Relaxed point defects in Sn4ZrLuGaO13 (C2/m)

Each is one defect in a periodic cell, named by the atoms that it adds and removes. Nearby atoms may have rearranged, and its site needn't be the most stable one. Unless it was free, the lattice is the bulk crystal's, which may come from another functional.

Sn in place of one O atom (Ga6Lu6O77Sn25Zr6, charge +5, atomic moments summing to 0.6 μB), loosely relaxed in r2SCAN:
120
Lattice="0 -9.6457 0 -3.5717 -4.8229 -12.3553 12.915 -4.8229 0.0532" pbc="T T T"
Sn 9.346 -9.647 -12.218
O 0.429 -12.877 -11.88
O 0.429 -6.417 -11.88
O 0.324 -9.647 -11.82
O 7.337 -9.648 -11.524
O 7.388 -16.083 -11.449
O 7.387 -12.858 -11.449
O -3.091 -9.647 -11.261
O -3.048 -12.805 -11.121
O -3.049 -6.49 -11.122
Ga 0.769 -11.28 -11.012
Ga 0.769 -8.014 -11.012
Ga 0.696 -14.47 -10.94
Sn 6.224 -14.471 -10.932
Sn 6.212 -11.26 -10.896
Sn 6.212 -8.035 -10.896
O 2.486 -14.47 -10.379
O 2.504 -11.252 -10.362
O 4.986 -9.648 -10.408
O 2.504 -8.043 -10.361
O 5.054 -16.062 -10.302
O 5.054 -12.879 -10.302
O -0.486 -11.288 -9.591
Lu -1.901 -9.648 -9.606
O -0.487 -8.006 -9.591
O -0.593 -4.824 -9.56
Sn 3.289 -12.879 -9.254
Sn 3.289 -6.416 -9.254
Sn 3.29 -9.648 -9.24
Lu -2.147 -12.842 -9.137
Lu -2.148 -6.452 -9.137
O 7.143 -14.47 -8.999
O 7.106 -11.2 -9.032
O 7.106 -8.096 -9.031
O 9.57 -9.647 -8.52
O 9.693 -15.836 -8.256
O 9.693 -13.104 -8.254
O 1.534 -12.909 -8.234
O 1.493 -9.647 -8.231
O 1.534 -6.387 -8.234
O 3.975 -14.47 -8.134
O 3.956 -11.261 -8.136
O 3.958 -8.034 -8.137
Zr 7.546 -16.17 -7.946
Zr 7.545 -12.77 -7.946
Zr 7.74 -9.648 -7.696
Sn 0.428 -11.307 -7.617
Sn 0.427 -7.988 -7.617
Sn 0.299 -4.825 -7.566
O -0.905 -12.818 -7.278
O -0.914 -9.648 -7.315
O -0.905 -6.476 -7.278
O 5.932 -12.902 -6.721
O 5.887 -9.648 -6.691
O 5.933 -6.392 -6.72
Sn 10.135 -14.471 -6.613
O 8.269 -11.338 -6.626
O 8.269 -7.958 -6.626
Sn 4.648 -11.246 -6.173
Sn 4.649 -8.049 -6.173
Sn 4.639 -4.824 -6.173
O 1.149 -11.253 -5.752
O 1.149 -8.042 -5.752
O 3.461 -9.647 -5.668
O 1.135 -4.824 -5.735
O 3.504 -12.859 -5.639
O 3.504 -6.436 -5.64
O 10.107 -15.858 -4.997
O 10.106 -13.084 -4.997
O 10.208 -9.648 -5.046
Sn 8.967 -11.244 -4.731
Sn 8.967 -8.051 -4.731
Zr 1.677 -9.647 -4.505
Zr 1.66 -6.434 -4.51
Zr 1.659 -3.215 -4.51
O 7.652 -12.767 -4.228
O 5.315 -11.236 -4.203
O 7.752 -9.647 -4.171
O 5.314 -8.058 -4.204
O 7.652 -6.528 -4.227
O 5.376 -4.824 -4.19
Sn 8.664 -14.47 -4.074
O -0.255 -9.648 -3.84
O -0.227 -6.444 -3.764
O -0.228 -3.205 -3.762
O 2.284 -11.258 -3.297
O 2.284 -8.037 -3.297
O 2.307 -4.825 -3.316
Lu 11.475 -9.648 -3.164
Lu 11.525 -12.869 -3.059
Sn 5.933 -12.821 -3.083
Sn 5.998 -9.647 -3.088
Sn 5.932 -6.473 -3.083
Lu 11.523 -6.426 -3.058
O 9.812 -11.331 -2.788
O 9.812 -7.964 -2.789
O 9.886 -14.47 -2.486
O 7.081 -4.825 -2.219
O 6.816 -11.256 -1.993
O 6.817 -8.037 -1.993
O 4.31 -9.647 -1.922
O 4.336 -6.41 -1.845
O 4.336 -3.239 -1.845
Sn 3.073 -11.244 -1.407
Ga 8.564 -11.248 -1.375
Sn 3.073 -8.05 -1.407
Ga 8.564 -8.047 -1.376
Sn 3.04 -4.824 -1.413
O 12.307 -12.903 -1.09
O 12.233 -9.647 -1.145
O 12.307 -6.39 -1.09
Ga 8.598 -4.824 -1.092
O 1.909 -9.647 -0.79
O 1.896 -6.44 -0.842
O 1.895 -3.209 -0.842
O 8.886 -9.647 -0.471
O 8.782 -12.802 -0.357
O 8.783 -6.493 -0.358
Sn 12.862 -11.266 -0.006
Sn 12.861 -8.028 -0.007

Sn in place of one Lu atom (Ga6Lu5O78Sn25Zr6, charge +1), loosely relaxed in r2SCAN:
120
Lattice="0 -9.6457 0 -3.5717 -4.8229 -12.3553 12.915 -4.8229 0.0532" pbc="T T T"
Sn -3.548 -11.263 -12.323
Sn -3.548 -8.028 -12.324
O 0.434 -12.859 -11.894
O 0.455 -9.646 -11.93
O 0.434 -6.434 -11.894
O 7.427 -16.073 -11.412
O 7.426 -12.866 -11.412
O 7.412 -9.646 -11.426
O -2.94 -12.871 -11.205
O -2.94 -6.421 -11.206
O -2.867 -9.645 -11.133
Ga 0.711 -14.469 -10.982
Ga 0.709 -11.243 -11.011
Ga 0.709 -8.05 -11.011
Sn 6.239 -14.469 -10.848
Sn 6.241 -11.254 -10.849
Sn 6.241 -8.038 -10.849
O 4.991 -16.079 -10.368
O 2.473 -14.47 -10.369
O 4.992 -12.859 -10.368
O 2.451 -11.246 -10.354
O 4.996 -9.646 -10.35
O 2.451 -8.049 -10.354
O -0.599 -11.173 -9.64
O -0.6 -8.12 -9.64
O -0.559 -4.823 -9.614
Lu -2.171 -12.86 -9.2
Sn 3.271 -12.862 -9.243
Sn -2.095 -9.647 -9.238
Sn 3.265 -9.647 -9.231
Lu -2.171 -6.433 -9.201
Sn 3.271 -6.432 -9.243
O 7.033 -14.469 -8.963
O 7.068 -11.266 -8.975
O 7.067 -8.026 -8.975
O 9.595 -15.962 -8.631
O 9.596 -12.977 -8.63
O 9.529 -9.647 -8.595
O 1.483 -12.855 -8.26
O 1.483 -6.438 -8.259
O 1.478 -9.647 -8.212
O 3.918 -14.47 -8.12
O 3.92 -11.254 -8.119
O 3.921 -8.04 -8.119
Zr 7.694 -16.067 -7.77
Zr 7.694 -12.873 -7.77
Zr 7.681 -9.647 -7.771
Sn 0.306 -11.26 -7.606
Sn 0.307 -8.033 -7.606
Sn 0.3 -4.824 -7.617
O -1.015 -9.646 -7.44
O -0.936 -12.851 -7.34
O -0.936 -6.442 -7.341
O 5.868 -12.861 -6.703
O 5.863 -9.646 -6.69
O 5.869 -6.432 -6.703
O 8.239 -14.469 -6.554
O 8.279 -11.266 -6.581
O 8.28 -8.026 -6.581
Sn 4.67 -14.47 -6.159
Sn 4.667 -11.254 -6.154
Sn 4.667 -8.037 -6.154
O 1.083 -11.241 -5.751
O 1.082 -8.051 -5.751
O 1.11 -4.823 -5.767
O 3.478 -12.861 -5.635
O 3.477 -9.646 -5.63
O 3.477 -6.432 -5.635
O 10.281 -12.866 -4.97
O 10.282 -6.427 -4.97
O 10.293 -9.646 -4.947
Sn 9.038 -14.469 -4.686
Sn 9.049 -11.253 -4.695
Sn 9.049 -8.038 -4.695
Zr 1.659 -9.646 -4.508
Zr 1.643 -6.431 -4.532
Zr 1.643 -3.216 -4.531
O 5.404 -11.254 -4.192
O 5.404 -8.038 -4.192
O 5.405 -4.823 -4.194
O 7.832 -12.856 -4.101
O 7.829 -9.645 -4.116
O 7.831 -6.435 -4.101
O -0.182 -9.645 -3.693
O -0.189 -6.42 -3.693
O -0.189 -3.225 -3.693
O 2.318 -11.263 -3.341
O 2.318 -8.03 -3.341
O 2.312 -4.824 -3.348
Sn 6.073 -12.861 -3.077
Lu 11.491 -12.859 -3.079
Sn 6.074 -9.645 -3.079
Sn 6.073 -6.431 -3.077
Lu 11.491 -6.43 -3.079
Lu 11.488 -9.646 -3.033
O 9.88 -14.469 -2.678
O 9.878 -11.255 -2.675
O 9.879 -8.036 -2.675
O 6.87 -4.823 -1.951
O 6.868 -11.251 -1.949
O 4.36 -9.647 -1.929
O 6.868 -8.04 -1.949
O 4.359 -6.432 -1.932
O 4.359 -3.215 -1.933
Sn 3.114 -11.254 -1.456
Sn 3.114 -8.039 -1.456
Sn 3.109 -4.823 -1.47
Ga 8.618 -11.255 -1.306
Ga 8.618 -8.037 -1.306
Ga 8.622 -4.823 -1.307
O 12.303 -12.852 -1.073
O 12.302 -6.439 -1.073
O 12.345 -9.646 -1.022
O 1.937 -9.647 -0.883
O 1.946 -6.43 -0.861
O 1.945 -3.217 -0.862
O 8.887 -12.861 -0.383
O 8.897 -9.646 -0.387
O 8.887 -6.431 -0.383
Sn 0.002 -9.646 -0.006

Sn in place of one Ga atom (Ga5Lu6O78Sn25Zr6, charge +1), loosely relaxed in r2SCAN:
120
Lattice="0 -9.6457 0 -3.5717 -4.8229 -12.3553 12.915 -4.8229 0.0532" pbc="T T T"
Sn -3.566 -4.823 -12.341
O 0.486 -12.754 -11.977
O 0.485 -6.537 -11.977
O 0.461 -9.646 -11.935
O 7.409 -16.078 -11.435
O 7.409 -12.859 -11.435
O 7.413 -9.645 -11.429
O -2.948 -12.855 -11.209
O -2.94 -9.646 -11.235
O -2.948 -6.438 -11.21
Sn 0.725 -14.469 -11.046
Ga 0.739 -11.195 -10.961
Ga 0.739 -8.096 -10.962
Sn 6.24 -14.468 -10.856
Sn 6.241 -11.251 -10.855
Sn 6.241 -8.039 -10.854
O 4.997 -16.08 -10.362
O 2.595 -14.47 -10.416
O 4.997 -12.857 -10.362
O 2.499 -11.256 -10.367
O 4.994 -9.645 -10.367
O 2.499 -8.036 -10.366
O -0.556 -11.267 -9.637
O -0.556 -8.025 -9.637
O -0.624 -4.823 -9.617
Lu -2.221 -12.844 -9.177
Sn 3.316 -12.843 -9.203
Lu -2.173 -9.647 -9.224
Sn 3.291 -9.646 -9.233
Sn 3.316 -6.451 -9.203
Lu -2.222 -6.449 -9.178
O 7.001 -14.468 -8.966
O 7.01 -11.253 -8.966
O 7.01 -8.038 -8.966
O 9.499 -16.051 -8.584
O 9.499 -12.887 -8.585
O 9.495 -9.647 -8.584
O 1.47 -12.894 -8.332
O 1.49 -9.646 -8.285
O 1.471 -6.399 -8.332
O 3.913 -14.469 -8.1
O 3.917 -11.242 -8.089
O 3.917 -8.051 -8.089
Zr 7.654 -16.073 -7.765
Zr 7.654 -12.864 -7.765
Zr 7.647 -9.646 -7.762
Sn 0.298 -11.257 -7.645
Sn 0.298 -8.035 -7.645
Sn 0.289 -4.824 -7.58
O -0.928 -9.646 -7.353
O -0.934 -12.863 -7.339
O -0.935 -6.429 -7.34
O 5.83 -12.858 -6.676
O 5.838 -9.646 -6.66
O 5.83 -6.434 -6.676
O 8.206 -11.256 -6.552
O 8.206 -8.036 -6.552
O 8.186 -14.469 -6.541
Sn 4.654 -11.251 -6.12
Sn 4.654 -8.04 -6.12
Sn 4.657 -4.823 -6.125
O 1.117 -11.277 -5.801
O 1.116 -8.014 -5.801
O 1.119 -4.823 -5.761
O 3.464 -12.862 -5.61
O 3.459 -9.646 -5.617
O 3.464 -6.43 -5.61
O 10.254 -12.861 -4.977
O 10.255 -9.646 -4.982
O 10.255 -6.43 -4.978
Sn 9.021 -14.468 -4.697
Sn 9.022 -11.253 -4.698
Sn 9.022 -8.038 -4.699
Zr 1.593 -9.645 -4.595
Zr 1.629 -6.429 -4.525
Zr 1.63 -3.216 -4.525
O 5.384 -11.249 -4.161
O 5.384 -8.042 -4.16
O 5.404 -4.822 -4.177
O 7.821 -12.857 -4.077
O 7.819 -9.645 -4.083
O 7.821 -6.433 -4.077
O -0.231 -9.645 -3.758
O -0.213 -6.435 -3.729
O -0.213 -3.211 -3.729
O 2.271 -11.223 -3.365
O 2.271 -8.068 -3.365
O 2.288 -4.823 -3.344
Sn 6.067 -12.861 -3.063
Lu 11.466 -12.861 -3.085
Sn 6.069 -9.646 -3.057
Lu 11.47 -9.646 -3.095
Sn 6.067 -6.429 -3.063
Lu 11.466 -6.43 -3.086
O 9.864 -14.469 -2.682
O 9.866 -11.252 -2.684
O 9.866 -8.039 -2.684
O 4.33 -6.426 -1.967
O 4.33 -3.221 -1.967
O 6.853 -11.253 -1.924
O 4.357 -9.646 -1.89
O 6.853 -8.038 -1.925
O 6.85 -4.822 -1.926
Sn 3.081 -11.269 -1.52
Sn 3.081 -8.023 -1.521
Sn 3.093 -4.823 -1.469
Ga 8.616 -11.253 -1.308
Ga 8.616 -8.037 -1.308
Ga 8.611 -4.822 -1.307
O 12.323 -12.874 -1.096
O 12.287 -9.646 -1.094
O 12.323 -6.418 -1.097
O 1.925 -6.432 -0.899
O 1.925 -3.214 -0.899
O 2.005 -9.646 -0.79
O 8.888 -12.861 -0.387
O 8.879 -9.645 -0.383
O 8.887 -6.43 -0.387
Sn -0.004 -6.431 -0.01
Sn -0.004 -3.216 -0.01

Sn in place of one Ga atom (Ga5Lu6O78Sn25Zr6, charge -1), loosely relaxed in r2SCAN:
120
Lattice="0 -9.6457 0 -3.5717 -4.8229 -12.3553 12.915 -4.8229 0.0532" pbc="T T T"
Sn -3.559 -14.468 -12.35
O 0.445 -12.723 -11.991
O 0.444 -6.567 -11.991
O 0.446 -9.645 -11.931
O 7.438 -16.076 -11.409
O 7.438 -12.862 -11.409
O 7.444 -9.646 -11.404
O -2.933 -12.853 -11.218
O -2.928 -9.647 -11.234
O -2.932 -6.438 -11.219
Sn 0.768 -14.467 -11.067
Ga 0.742 -11.196 -10.961
Ga 0.741 -8.093 -10.961
Sn 6.251 -14.468 -10.843
Sn 6.259 -11.25 -10.843
Sn 6.26 -8.04 -10.843
O 2.652 -14.467 -10.388
O 5.026 -12.849 -10.35
O 2.503 -11.249 -10.355
O 5.015 -9.644 -10.36
O 2.503 -8.042 -10.355
O 5.026 -16.087 -10.35
O -0.557 -11.257 -9.624
O -0.557 -8.036 -9.624
O -0.612 -4.823 -9.602
Lu -2.197 -12.85 -9.193
Sn 3.322 -12.845 -9.192
Lu -2.166 -9.647 -9.22
Sn 3.295 -9.646 -9.226
Lu -2.197 -6.443 -9.192
Sn 3.322 -6.447 -9.193
O 7.021 -14.468 -8.945
O 7.032 -11.252 -8.946
O 7.032 -8.039 -8.946
O 9.509 -16.06 -8.585
O 9.509 -12.879 -8.587
O 9.505 -9.647 -8.59
O 1.482 -12.884 -8.287
O 1.482 -6.408 -8.287
O 1.497 -9.646 -8.249
O 3.939 -14.47 -8.066
O 3.938 -11.24 -8.075
O 3.938 -8.052 -8.076
Zr 7.67 -16.074 -7.756
Zr 7.67 -12.861 -7.756
Zr 7.667 -9.645 -7.753
Sn 0.295 -11.257 -7.635
Sn 0.295 -8.035 -7.636
Sn 0.28 -4.823 -7.591
O -0.948 -12.857 -7.332
O -0.939 -9.646 -7.341
O -0.948 -6.435 -7.332
O 5.859 -12.855 -6.661
O 5.859 -6.437 -6.66
O 5.864 -9.646 -6.65
O 8.221 -14.468 -6.535
O 8.236 -11.255 -6.542
O 8.235 -8.037 -6.541
Sn 4.673 -11.251 -6.117
Sn 4.673 -8.039 -6.117
Sn 4.676 -4.823 -6.118
O 1.105 -11.271 -5.787
O 1.105 -8.02 -5.788
O 1.106 -4.822 -5.761
O 3.479 -12.858 -5.602
O 3.476 -9.645 -5.611
O 3.479 -6.432 -5.603
O 10.275 -12.86 -4.971
O 10.276 -9.645 -4.974
O 10.275 -6.43 -4.97
Sn 9.037 -14.467 -4.687
Sn 9.038 -11.252 -4.686
Sn 9.038 -8.037 -4.686
Zr 1.617 -9.646 -4.59
Zr 1.645 -6.428 -4.536
Zr 1.645 -3.218 -4.536
O 5.411 -11.247 -4.167
O 5.411 -8.042 -4.166
O 5.434 -4.822 -4.186
O 7.84 -12.857 -4.073
O 7.838 -9.644 -4.07
O 7.84 -6.432 -4.073
O -0.208 -9.644 -3.732
O -0.198 -6.432 -3.715
O -0.198 -3.21 -3.715
O 2.286 -11.23 -3.384
O 2.287 -8.061 -3.384
O 2.298 -4.823 -3.367
Sn 6.077 -12.862 -3.055
Lu 11.484 -12.86 -3.084
Lu 11.489 -9.644 -3.09
Sn 6.078 -6.428 -3.055
Lu 11.484 -6.428 -3.083
Sn 6.077 -9.645 -3.041
O 9.882 -14.467 -2.681
O 9.885 -11.251 -2.68
O 9.885 -8.038 -2.68
O 4.33 -6.417 -1.984
O 4.33 -3.229 -1.985
O 6.871 -11.257 -1.914
O 4.358 -9.646 -1.894
O 6.871 -8.033 -1.914
O 6.871 -4.822 -1.919
Sn 3.076 -11.271 -1.518
Sn 3.077 -8.02 -1.518
Sn 3.092 -4.822 -1.472
Ga 8.631 -11.254 -1.301
Ga 8.631 -8.037 -1.3
Ga 8.628 -4.823 -1.302
O 12.287 -12.869 -1.084
O 12.259 -9.646 -1.081
O 12.287 -6.421 -1.084
O 1.948 -9.644 -0.855
O 1.885 -6.42 -0.944
O 1.885 -3.224 -0.943
O 8.915 -12.862 -0.386
O 8.904 -9.646 -0.382
O 8.914 -6.429 -0.386
Sn 0 -6.429 -0.011
Sn 0 -3.216 -0.01

Zr in place of one Lu atom (Ga12Lu11O156Sn48Zr13, charge +1), relaxed in r2SCAN:
240
Lattice="3.5717 -8.0381 12.3553 12.915 -8.0381 0.0532 3.5717 11.2534 12.3553" pbc="T T T"
Sn 12.913 -8.04 0.057
Ga 4.294 -3.215 1.37
Sn 9.803 -6.431 1.505
O 8.565 -4.817 1.991
O 6.052 -3.215 1.998
O 3.039 0.003 2.743
Sn 6.847 -4.823 3.125
Lu 1.424 -1.608 3.148
Sn 6.848 -1.608 3.124
Lu 1.421 1.603 3.146
O 10.597 -6.426 3.389
O 10.628 -3.194 3.383
O 13.103 -8.039 3.766
O 13.105 -4.818 3.765
O 5.086 -4.825 4.142
O 5.09 -1.607 4.145
O 7.506 -6.433 4.238
O 7.519 -3.214 4.237
Zr 11.258 -8.042 4.58
Zr 11.259 -4.828 4.579
Sn 3.884 -3.215 4.753
Sn 3.883 -0.001 4.753
O 2.648 -1.608 5.031
O 2.646 1.611 5.028
O 9.427 -8.039 5.675
O 9.434 -4.818 5.675
O 9.437 -1.603 5.669
O 11.796 -9.646 5.803
O 11.799 -6.427 5.8
O 11.827 -3.197 5.782
Sn 8.239 -6.433 6.206
Sn 8.235 -3.22 6.207
Sn 8.228 0.001 6.209
O 4.685 -3.215 6.613
O 4.688 0.001 6.611
O 4.681 3.219 6.61
O 7.05 -4.826 6.734
O 7.053 -1.61 6.733
O 7.051 1.612 6.731
O 13.837 -11.253 7.384
O 13.845 -8.037 7.397
O 13.84 -4.821 7.383
O 13.841 -1.604 7.381
Sn 12.602 -9.644 7.662
Sn 12.604 -6.43 7.661
Sn 12.606 -3.213 7.661
Sn 12.602 0 7.668
Zr 5.22 -4.825 7.837
Zr 5.216 -1.609 7.835
Zr 5.215 1.609 7.834
Zr 5.218 4.825 7.838
O 8.971 -6.429 8.173
O 8.972 -3.213 8.17
O 8.971 0.001 8.169
O 8.97 3.215 8.17
O 11.398 -8.036 8.269
O 11.396 -4.819 8.261
O 11.393 -1.607 8.257
O 11.392 1.608 8.255
O 3.377 4.823 8.649
O 3.378 -4.823 8.65
O 3.38 -1.603 8.664
O 3.379 1.603 8.663
O 5.886 -6.433 9.026
O 5.886 -3.214 9.027
O 5.889 0.002 9.022
O 5.885 3.216 9.025
Lu 15.056 -11.254 9.267
Sn 9.637 -8.038 9.287
Lu 15.056 -8.039 9.288
Sn 9.638 -4.822 9.286
Lu 15.058 -4.822 9.268
Sn 9.638 -1.608 9.286
Lu 15.059 -1.606 9.272
Sn 9.638 1.609 9.285
O 13.443 -12.862 9.671
O 13.446 -9.645 9.678
O 13.446 -6.428 9.677
O 13.443 -3.214 9.673
O 13.44 0 9.674
O 10.432 -9.645 10.416
O 7.928 -8.037 10.431
O 10.433 -6.428 10.414
O 7.928 -4.82 10.433
O 10.435 -3.214 10.412
O 7.927 -1.609 10.43
O 10.433 0 10.41
O 7.927 1.61 10.429
O 10.434 3.214 10.411
O 7.928 4.821 10.433
Sn 6.681 -6.431 10.91
Sn 6.679 -3.216 10.908
Sn 6.683 0.001 10.898
Sn 6.68 3.217 10.908
Sn 6.682 6.431 10.912
Ga 12.186 -9.646 11.047
Ga 12.186 -6.43 11.046
Ga 12.188 -3.216 11.048
Ga 12.188 3.216 11.048
Ga 12.186 0 11.05
O 15.862 -14.47 11.273
O 15.868 -11.252 11.275
O 15.895 -8.037 11.309
O 15.867 -4.823 11.277
O 15.862 -1.606 11.276
O 15.862 1.607 11.275
O 5.508 -8.038 11.486
O 5.508 -4.822 11.489
O 5.51 -1.603 11.497
O 5.509 1.605 11.496
O 5.507 4.822 11.489
O 5.508 8.038 11.485
O 12.461 -11.251 11.969
O 12.463 -8.037 11.967
O 12.46 -4.824 11.969
O 12.453 -1.609 11.969
O 12.452 1.608 11.968
O 12.455 4.824 11.968
Sn 16.485 -12.865 12.409
Sn 16.485 -3.212 12.412
Sn 3.583 -1.618 12.364
Sn 16.485 0.002 12.414
Sn 3.583 1.619 12.365
O 7.601 -9.646 12.806
O 7.598 -6.429 12.807
O 7.586 -3.211 12.813
O 7.597 0 12.794
O 7.585 3.211 12.813
O 7.597 6.429 12.808
O 14.552 -12.86 13.288
O 14.569 -9.638 13.294
O 14.568 -6.438 13.294
O 14.55 -3.216 13.288
O 14.545 -0.001 13.286
O 14.546 3.215 13.287
O 4.192 -6.429 13.497
O 4.193 -3.213 13.507
O 4.192 3.213 13.508
O 4.193 6.429 13.498
O 4.193 9.646 13.498
O 4.249 0 13.558
Ga 7.866 -8.038 13.724
Ga 7.863 -4.823 13.724
Ga 7.851 -1.601 13.716
Ga 7.851 1.601 13.716
Ga 7.863 4.822 13.725
Sn 13.384 -11.251 13.858
Sn 13.379 -8.038 13.859
Sn 13.384 -4.826 13.858
Sn 13.373 -1.608 13.861
Sn 13.372 1.606 13.861
O 12.14 -9.645 14.345
O 12.138 -6.431 14.344
O 12.132 -3.221 14.344
O 12.12 -0.002 14.34
O 12.123 3.215 14.339
O 9.624 -8.038 14.352
O 9.62 -4.822 14.352
O 9.598 -1.604 14.363
O 9.597 1.601 14.363
O 9.618 4.822 14.353
O 6.603 -4.806 15.098
O 6.558 -1.551 15.081
O 6.557 1.549 15.081
O 6.602 4.805 15.099
O 6.61 8.034 15.099
Sn 10.418 -6.431 15.478
Lu 4.995 -3.226 15.503
Sn 10.415 -3.215 15.477
Zr 4.975 0 15.504
Sn 10.409 -0.001 15.482
Lu 4.995 3.224 15.506
Sn 10.414 3.214 15.477
Lu 4.995 6.434 15.503
O 14.184 -8.038 15.745
O 14.198 -4.844 15.737
O 14.166 -1.612 15.744
O 14.162 1.607 15.744
O 16.734 -9.558 16.105
O 16.733 -6.52 16.104
O 16.676 -3.22 16.119
O 16.674 -0.001 16.121
O 8.658 -6.428 16.498
O 8.643 -3.21 16.483
O 8.63 -0.001 16.501
O 8.641 3.208 16.482
O 11.09 -8.037 16.592
O 11.083 -4.822 16.592
O 11.068 -1.607 16.594
O 11.065 1.604 16.595
Zr 14.83 -3.211 16.933
Zr 14.83 0.003 16.935
Zr 14.803 -9.645 16.955
Zr 14.803 -6.433 16.955
Sn 7.453 -4.824 17.109
Sn 7.453 -1.612 17.111
Sn 7.453 1.612 17.111
Sn 7.454 4.824 17.11
O 6.16 -0.001 17.299
O 6.211 -3.205 17.377
O 6.211 3.204 17.378
O 6.218 6.427 17.384
O 13.007 -6.433 18.023
O 13.002 -3.221 18.027
O 12.998 -0.001 18.029
O 15.379 -8.038 18.149
O 15.397 -4.841 18.136
O 15.367 -1.612 18.154
Sn 11.804 -4.816 18.563
Sn 11.811 -1.606 18.563
Sn 11.809 1.606 18.563
O 8.235 -1.599 18.965
O 8.236 1.597 18.965
O 8.255 4.819 18.965
O 10.615 -3.21 19.085
O 10.615 -0.001 19.088
O 10.616 3.213 19.086
O 17.412 -6.435 19.736
O 17.409 -3.216 19.735
Sn 16.177 -4.825 20.015
Sn 16.171 -1.608 20.015
Zr 8.797 0.001 20.202
Zr 8.792 3.215 20.192
O 12.542 -1.609 20.529
O 12.542 1.608 20.53
O 14.965 -3.22 20.613
O 14.968 0 20.623
O 6.948 -0.001 21.002
O 6.949 3.214 21.002
O 9.458 -1.611 21.383
O 9.459 1.609 21.382
Lu 18.632 -6.43 21.627
Sn 13.21 -3.215 21.642
Lu 18.63 -3.216 21.622
Sn 13.209 0 21.643
O 17.013 -4.825 22.026
O 14.006 -1.608 22.769
O 11.498 -0.001 22.785
Sn 10.254 1.608 23.267
Ga 15.761 -1.607 23.402
